Relaxed surfaces of Ti8N5 (P-4m2)

Miller indices refer to the conventional cell with roughly a = 4.2 Å, c = 8.6 Å. A slab's termination, or an adsorbate's site, needn't be the most stable one. Unless it was free, the lattice is the bulk crystal's, which may come from another functional.

A (001) slab with N2Ti2 beyond the crystal's formula (7 N and 10 Ti atoms), relaxed in r2SCAN:
17
Lattice="4.1811 0 0 0 4.1811 0 0 0 23.5466" pbc="T T F"
N 0 0 7.389
N 2.091 2.091 7.403
Ti 2.091 0 7.506
Ti 0 2.091 7.63
Ti 0 0 9.557
N 0 2.091 9.611
Ti 2.091 2.091 9.677
Ti 0 2.091 11.642
N 2.091 2.091 11.773
Ti 2.091 0 11.905
N 2.091 0 13.936
Ti 2.091 2.091 13.869
Ti 0 0 13.99
Ti 2.091 0 15.917
Ti 0 2.091 16.041
N 2.091 2.091 16.143
N 0 0 16.158

A (001) slab with N2Ti4 beyond the crystal's formula (12 N and 20 Ti atoms), relaxed in r2SCAN:
32
Lattice="5.9129 0 0 0 5.9129 0 0 0 23.5466" pbc="T T F"
N 2.956 0 7.377
N 0 2.956 7.377
N 2.956 2.956 7.39
Ti 4.376 1.537 7.508
Ti 1.537 4.376 7.508
Ti 1.513 1.513 7.62
Ti 4.4 4.4 7.62
Ti 0 0 9.595
N 1.468 1.468 9.617
Ti 2.956 2.956 9.555
N 4.445 4.445 9.617
Ti 2.956 0 9.677
Ti 0 2.956 9.677
Ti 1.495 1.495 11.644
Ti 4.418 4.418 11.644
N 2.956 0 11.773
N 0 2.956 11.773
Ti 4.451 1.462 11.903
Ti 1.462 4.451 11.903
Ti 2.956 0 13.869
N 4.425 1.488 13.929
Ti 0 2.956 13.869
N 1.488 4.425 13.929
Ti 0 0 13.992
Ti 2.956 2.956 13.952
Ti 4.469 1.444 15.926
Ti 1.444 4.469 15.926
Ti 1.419 1.419 16.039
Ti 4.494 4.494 16.039
N 0 0 16.156
N 2.956 0 16.169
N 0 2.956 16.169

A (001) slab with NTi4 beyond the crystal's formula (16 N and 28 Ti atoms), relaxed in r2SCAN:
44
Lattice="5.9129 0 0 0 5.9129 0 0 0 27.6716" pbc="T T F"
N 4.442 1.485 7.196
N 1.471 4.428 7.196
Ti 0 2.956 7.359
Ti 0 0 7.499
Ti 2.956 0 7.465
Ti 2.956 2.956 7.499
Ti 4.41 1.454 9.377
Ti 1.503 4.459 9.377
N 0 0 9.519
N 2.956 0 9.515
N 2.956 2.956 9.519
Ti 1.488 1.469 9.603
Ti 4.425 4.444 9.603
Ti 0 0 11.539
Ti 2.956 2.956 11.539
Ti 2.956 0 11.736
N 1.467 1.489 11.653
N 4.446 4.424 11.653
Ti 0 2.956 11.822
Ti 1.478 1.478 13.699
Ti 4.435 4.435 13.699
N 2.956 0 13.814
N 0 2.956 13.858
Ti 4.435 1.478 13.973
Ti 1.478 4.435 13.973
Ti 2.956 0 15.85
Ti 0 2.956 15.936
N 4.424 1.467 16.018
N 1.489 4.446 16.018
Ti 0 0 16.132
Ti 2.956 2.956 16.132
Ti 4.444 1.488 18.069
Ti 1.469 4.425 18.069
N 0 0 18.152
N 0 2.956 18.156
N 2.956 2.956 18.152
Ti 1.454 1.503 18.295
Ti 4.459 4.41 18.295
Ti 0 0 20.173
Ti 0 2.956 20.207
Ti 2.956 2.956 20.173
Ti 2.956 0 20.313
N 1.485 1.471 20.475
N 4.428 4.442 20.475

A (001) slab with N2Ti6 beyond the crystal's formula (12 N and 22 Ti atoms), relaxed in r2SCAN:
34
Lattice="4.1811 0 0 0 4.1811 0 0 0 36.2508" pbc="T T F"
N 2.091 0 7.136
Ti 2.091 2.091 7.34
Ti 0 0 7.471
Ti 2.091 0 9.33
N 0 0 9.478
Ti 0 2.091 9.551
Ti 0 0 11.485
N 0 2.091 11.636
Ti 2.091 2.091 11.782
Ti 0 2.091 13.685
N 2.091 2.091 13.824
Ti 2.091 0 13.96
Ti 2.091 2.091 15.914
N 2.091 0 15.989
Ti 0 0 16.06
Ti 2.091 0 17.992
N 0 0 18.125
N 2.091 2.091 18.125
Ti 0 2.091 18.259
Ti 0 0 20.191
N 0 2.091 20.262
Ti 2.091 2.091 20.337
Ti 0 2.091 22.29
N 2.091 2.091 22.426
Ti 2.091 0 22.566
Ti 2.091 2.091 24.469
N 2.091 0 24.615
Ti 0 0 24.766
Ti 2.091 0 26.7
N 0 0 26.773
Ti 0 2.091 26.921
Ti 0 0 28.779
Ti 2.091 2.091 28.911
N 0 2.091 29.115

A (001) slab (5 N and 8 Ti atoms), relaxed in RPBE with the first 7 atoms held:
13
Lattice="4.2255 0 0 0 4.2255 0 0 0 21.4244" pbc="T T F"
N 0 0 6.141
N 2.113 2.113 6.163
Ti 2.113 0 6.269
Ti 0 2.113 6.393
Ti 0 0 8.322
N 0 2.113 8.401
Ti 2.113 2.113 8.458
Ti 0 2.113 10.479
N 2.113 2.113 10.545
Ti 2.113 0 10.695
Ti 2.113 2.113 12.572
Ti 0 0 12.694
N 2.113 0 12.908

A (001) slab (5 N and 8 Ti atoms), relaxed in RPBE with the first 6 atoms held:
13
Lattice="4.2255 0 0 0 4.2255 0 0 0 21.4244" pbc="T T F"
N 2.113 0 6.01
Ti 0 0 6.216
Ti 2.113 2.113 6.34
Ti 2.113 0 8.22
N 2.113 2.113 8.351
Ti 0 2.113 8.482
N 0 2.113 10.543
Ti 2.113 2.113 10.457
Ti 0 0 10.609
Ti 0 2.113 12.543
Ti 2.113 0 12.663
N 0 0 12.791
N 2.113 2.113 12.769

A (001) slab with H added as an adsorbate (1 H, 20 N and 32 Ti atoms), relaxed in RPBE with the first 28 atoms held:
53
Lattice="8.4509 0 0 0 8.4509 0 0 0 21.4244" pbc="T T F"
N 0 0 6.141
N 4.225 0 6.141
N 0 4.225 6.141
N 4.225 4.225 6.141
N 2.113 2.113 6.163
N 6.338 2.113 6.163
N 2.113 6.338 6.163
N 6.338 6.338 6.163
Ti 2.113 0 6.269
Ti 6.338 0 6.269
Ti 2.113 4.225 6.269
Ti 6.338 4.225 6.269
Ti 0 2.113 6.393
Ti 4.225 2.113 6.393
Ti 0 6.338 6.393
Ti 4.225 6.338 6.393
Ti 0 0 8.322
Ti 4.225 0 8.322
Ti 0 4.225 8.322
Ti 4.225 4.225 8.322
N 0 2.113 8.401
N 4.225 2.113 8.401
N 0 6.338 8.401
N 4.225 6.338 8.401
Ti 2.113 2.113 8.458
Ti 6.338 2.113 8.458
Ti 2.113 6.338 8.458
Ti 6.338 6.338 8.458
Ti 0 2.113 10.485
N 2.12 2.113 10.544
Ti 4.225 2.113 10.464
N 6.331 2.113 10.544
Ti 0 6.338 10.484
N 2.114 6.338 10.545
Ti 4.225 6.338 10.476
N 6.337 6.338 10.545
Ti 2.119 -0.001 10.694
Ti 6.332 -0.001 10.694
Ti 2.119 4.226 10.694
Ti 6.332 4.226 10.694
Ti 2.153 2.113 12.568
Ti 6.298 2.113 12.568
Ti 2.116 6.338 12.574
Ti 6.335 6.338 12.574
H 0 2.113 12.73
Ti 0 4.241 12.676
Ti 4.225 4.235 12.7
Ti 0 8.436 12.676
Ti 4.225 8.441 12.7
N 2.122 4.227 12.911
N 6.329 4.227 12.911
N 2.122 8.45 12.911
N 6.329 8.45 12.911

A (100) slab (15 N and 24 Ti atoms), relaxed in RPBE with the first 20 atoms held:
39
Lattice="4.2255 0 0 0 8.6643 0 0 0 25.2636" pbc="T T F"
N 2.113 0.086 5.96
N 2.113 4.326 6.004
N 0 6.529 6.009
Ti 2.113 2.214 6.203
Ti 0 4.531 6.222
Ti 2.113 6.465 6.193
Ti 0 8.525 6.191
Ti 2.113 0.127 8.22
Ti 0 2.084 8.192
N 2.113 2.173 8.224
Ti 2.113 4.233 8.227
Ti 0 6.578 8.209
N 0 8.658 8.218
N 2.113 0 10.325
Ti 2.113 2.217 10.325
N 2.113 4.332 10.325
Ti 0 4.463 10.325
Ti 2.113 6.448 10.325
N 0 6.504 10.325
Ti 0 8.523 10.325
Ti 2.113 0.132 12.446
Ti 0 2.073 12.421
N 2.113 2.152 12.422
Ti 2.113 4.185 12.434
Ti 0 6.586 12.445
N 0 8.661 12.432
N 2.113 0.011 14.532
Ti 2.113 2.183 14.535
N 2.113 4.307 14.516
N 0 6.502 14.528
Ti 0 4.424 14.562
Ti 2.113 6.431 14.557
Ti 0 8.556 14.559
Ti 2.113 0.129 16.528
Ti 2.113 4.183 16.523
Ti 0 2.004 16.647
Ti 0 6.559 16.565
N 2.113 2.153 16.796
N 0 8.608 16.8

A (100) slab (15 N and 24 Ti atoms), relaxed in RPBE with the first 19 atoms held:
39
Lattice="4.2255 0 0 0 8.6643 0 0 0 25.2636" pbc="T T F"
N 2.113 2.159 5.963
N 0 8.613 5.963
Ti 0 2.01 6.113
Ti 2.113 0.134 6.232
Ti 2.113 4.189 6.236
Ti 0 6.566 6.195
N 2.113 0.013 8.232
Ti 2.113 2.188 8.22
N 2.113 4.315 8.242
Ti 0 4.433 8.195
Ti 2.113 6.441 8.204
N 0 6.507 8.237
Ti 0 8.558 8.202
N 0 0 10.325
Ti 2.113 0.141 10.325
Ti 0 2.081 10.325
N 2.113 2.16 10.325
Ti 2.113 4.201 10.325
Ti 0 6.583 10.325
N 2.113 0.006 12.436
Ti 2.113 2.228 12.445
N 2.113 4.34 12.436
Ti 0 4.474 12.397
Ti 2.113 6.449 12.396
N 0 6.507 12.437
Ti 0 8.524 12.451
Ti 2.113 0.13 14.541
N 2.113 2.181 14.539
Ti 2.113 4.247 14.531
N 0 8.661 14.547
Ti 0 2.093 14.571
Ti 0 6.575 14.552
Ti 0 4.537 16.545
Ti 2.113 2.223 16.558
Ti 2.113 6.47 16.575
Ti 0 8.53 16.57
N 2.113 0.091 16.802
N 2.113 4.332 16.762
N 0 6.535 16.757

A (100) slab with H added as an adsorbate (1 H, 30 N and 48 Ti atoms), relaxed in RPBE with the first 40 atoms held:
79
Lattice="8.4509 0 0 0 8.6643 0 0 0 25.2636" pbc="T T F"
N 2.113 0.086 5.96
N 6.338 0.086 5.96
N 2.113 4.326 6.004
N 6.338 4.326 6.004
N 0 6.529 6.009
N 4.225 6.529 6.009
Ti 2.113 2.214 6.203
Ti 6.338 2.214 6.203
Ti 0 4.531 6.222
Ti 4.225 4.531 6.222
Ti 2.113 6.465 6.193
Ti 6.338 6.465 6.193
Ti 0 8.525 6.191
Ti 4.225 8.525 6.191
Ti 2.113 0.127 8.22
Ti 6.338 0.127 8.22
Ti 0 2.084 8.192
Ti 4.225 2.084 8.192
N 2.113 2.173 8.224
N 6.338 2.173 8.224
Ti 2.113 4.233 8.227
Ti 6.338 4.233 8.227
Ti 0 6.578 8.209
Ti 4.225 6.578 8.209
N 0 8.658 8.218
N 4.225 8.658 8.218
N 2.113 0 10.325
N 6.338 0 10.325
Ti 2.113 2.217 10.325
Ti 6.338 2.217 10.325
N 2.113 4.332 10.325
N 6.338 4.332 10.325
Ti 0 4.463 10.325
Ti 4.225 4.463 10.325
Ti 2.113 6.448 10.325
Ti 6.338 6.448 10.325
N 0 6.504 10.325
N 4.225 6.504 10.325
Ti 0 8.523 10.325
Ti 4.225 8.523 10.325
Ti 2.111 0.131 12.442
Ti 6.34 0.128 12.449
Ti 0 2.074 12.422
Ti 4.227 2.074 12.421
N 2.114 2.154 12.422
N 6.339 2.15 12.423
Ti 2.112 4.189 12.436
Ti 6.335 4.187 12.435
Ti 4.223 6.586 12.446
Ti 8.449 6.579 12.446
N 0 8.66 12.433
N 4.225 8.66 12.431
N 2.114 0.014 14.526
N 6.344 0.003 14.541
Ti 2.104 2.194 14.536
Ti 6.33 2.183 14.537
N 2.12 4.305 14.536
N 6.34 4.309 14.518
Ti 0.007 4.431 14.542
Ti 2.11 6.433 14.542
N 4.223 6.502 14.532
Ti 4.22 4.429 14.578
Ti 6.34 6.426 14.561
N 8.449 6.498 14.557
Ti 8.449 8.538 14.555
Ti 4.228 8.557 14.558
Ti 2.11 0.148 16.513
Ti 6.334 0.126 16.536
Ti 6.334 4.176 16.517
Ti 8.447 1.995 16.63
Ti 2.006 4.22 16.576
Ti 0.122 6.527 16.627
Ti 4.216 6.575 16.559
Ti 4.217 2.015 16.653
N 2.096 2.17 16.785
N 6.333 2.152 16.794
N 0.01 8.599 16.784
N 4.215 8.616 16.8
H 1.146 5.415 17.807

A (100) slab with H added as an adsorbate (1 H, 30 N and 48 Ti atoms), relaxed in RPBE with the first 40 atoms held:
79
Lattice="8.4509 0 0 0 8.6643 0 0 0 25.2636" pbc="T T F"
N 2.113 0.086 5.96
N 6.338 0.086 5.96
N 2.113 4.326 6.004
N 6.338 4.326 6.004
N 0 6.529 6.009
N 4.225 6.529 6.009
Ti 2.113 2.214 6.203
Ti 6.338 2.214 6.203
Ti 0 4.531 6.222
Ti 4.225 4.531 6.222
Ti 2.113 6.465 6.193
Ti 6.338 6.465 6.193
Ti 0 8.525 6.191
Ti 4.225 8.525 6.191
Ti 2.113 0.127 8.22
Ti 6.338 0.127 8.22
Ti 0 2.084 8.192
Ti 4.225 2.084 8.192
N 2.113 2.173 8.224
N 6.338 2.173 8.224
Ti 2.113 4.233 8.227
Ti 6.338 4.233 8.227
Ti 0 6.578 8.209
Ti 4.225 6.578 8.209
N 0 8.658 8.218
N 4.225 8.658 8.218
N 2.113 0 10.325
N 6.338 0 10.325
Ti 2.113 2.217 10.325
Ti 6.338 2.217 10.325
N 2.113 4.332 10.325
N 6.338 4.332 10.325
Ti 0 4.463 10.325
Ti 4.225 4.463 10.325
Ti 2.113 6.448 10.325
Ti 6.338 6.448 10.325
N 0 6.504 10.325
N 4.225 6.504 10.325
Ti 0 8.523 10.325
Ti 4.225 8.523 10.325
Ti 2.112 0.133 12.444
Ti 6.339 0.133 12.444
Ti 0 2.075 12.428
Ti 4.225 2.073 12.421
N 2.113 2.153 12.424
N 6.338 2.153 12.424
Ti 2.111 4.185 12.432
Ti 6.34 4.185 12.432
Ti 0 6.585 12.444
Ti 4.225 6.587 12.441
N 0 8.662 12.432
N 4.225 8.661 12.431
N 2.112 0.009 14.534
N 6.339 0.009 14.534
Ti 2.119 2.183 14.536
Ti 6.332 2.183 14.536
N 2.115 4.311 14.514
N 6.336 4.311 14.514
Ti 0 4.421 14.545
Ti 2.115 6.438 14.542
Ti 6.335 6.438 14.542
N 0 6.503 14.532
N 4.225 6.504 14.526
Ti 4.225 4.43 14.552
Ti 0 8.559 14.56
Ti 4.225 8.556 14.557
Ti 2.11 0.132 16.533
Ti 6.341 0.132 16.533
Ti 2.128 4.195 16.528
Ti 6.323 4.195 16.528
Ti 0 2.001 16.644
Ti 4.225 2.004 16.648
H 0 4.357 16.618
Ti 0 6.552 16.572
Ti 4.225 6.557 16.565
N 2.114 2.154 16.797
N 6.337 2.154 16.797
N 0 8.606 16.805
N 4.225 8.607 16.8

A (100) slab with H added as an adsorbate (1 H, 30 N and 48 Ti atoms), relaxed in RPBE with the first 38 atoms held:
79
Lattice="8.4509 0 0 0 8.6643 0 0 0 25.2636" pbc="T T F"
N 2.113 2.159 5.963
N 6.338 2.159 5.963
N 0 8.613 5.963
N 4.225 8.613 5.963
Ti 0 2.01 6.113
Ti 4.225 2.01 6.113
Ti 2.113 0.134 6.232
Ti 6.338 0.134 6.232
Ti 2.113 4.189 6.236
Ti 6.338 4.189 6.236
Ti 0 6.566 6.195
Ti 4.225 6.566 6.195
N 2.113 0.013 8.232
N 6.338 0.013 8.232
Ti 2.113 2.188 8.22
Ti 6.338 2.188 8.22
N 2.113 4.315 8.242
N 6.338 4.315 8.242
Ti 0 4.433 8.195
Ti 4.225 4.433 8.195
Ti 2.113 6.441 8.204
Ti 6.338 6.441 8.204
N 0 6.507 8.237
N 4.225 6.507 8.237
Ti 0 8.558 8.202
Ti 4.225 8.558 8.202
N 0 0 10.325
N 4.225 0 10.325
Ti 2.113 0.141 10.325
Ti 6.338 0.141 10.325
Ti 0 2.081 10.325
Ti 4.225 2.081 10.325
N 2.113 2.16 10.325
N 6.338 2.16 10.325
Ti 2.113 4.201 10.325
Ti 6.338 4.201 10.325
Ti 0 6.583 10.325
Ti 4.225 6.583 10.325
N 2.113 0.008 12.434
N 6.338 0.008 12.434
Ti 2.113 2.228 12.446
Ti 6.338 2.228 12.446
N 2.114 4.34 12.434
N 6.337 4.34 12.434
Ti 0 4.47 12.401
Ti 4.225 4.474 12.392
Ti 2.114 6.448 12.392
Ti 6.337 6.448 12.392
N 0 6.505 12.435
N 4.225 6.507 12.436
Ti 4.225 8.522 12.449
Ti 0 8.524 12.453
Ti 2.115 0.129 14.534
Ti 6.336 0.129 14.534
N 2.117 2.183 14.534
N 6.334 2.183 14.534
Ti 2.127 4.255 14.528
Ti 6.324 4.255 14.528
Ti 0 6.569 14.546
N 0 8.66 14.543
N 4.225 8.66 14.543
Ti 0 2.105 14.562
Ti 4.225 2.094 14.561
Ti 4.225 6.572 14.552
Ti 0 4.542 16.526
Ti 4.225 4.539 16.549
H 0 2.138 16.574
Ti 2.137 2.225 16.553
Ti 6.314 2.225 16.553
Ti 2.112 6.47 16.583
Ti 6.339 6.47 16.583
Ti 0 8.523 16.555
Ti 4.225 8.535 16.566
N 2.114 0.092 16.803
N 6.336 0.092 16.803
N 2.118 4.337 16.758
N 6.333 4.337 16.758
N 0 6.535 16.756
N 4.225 6.538 16.761
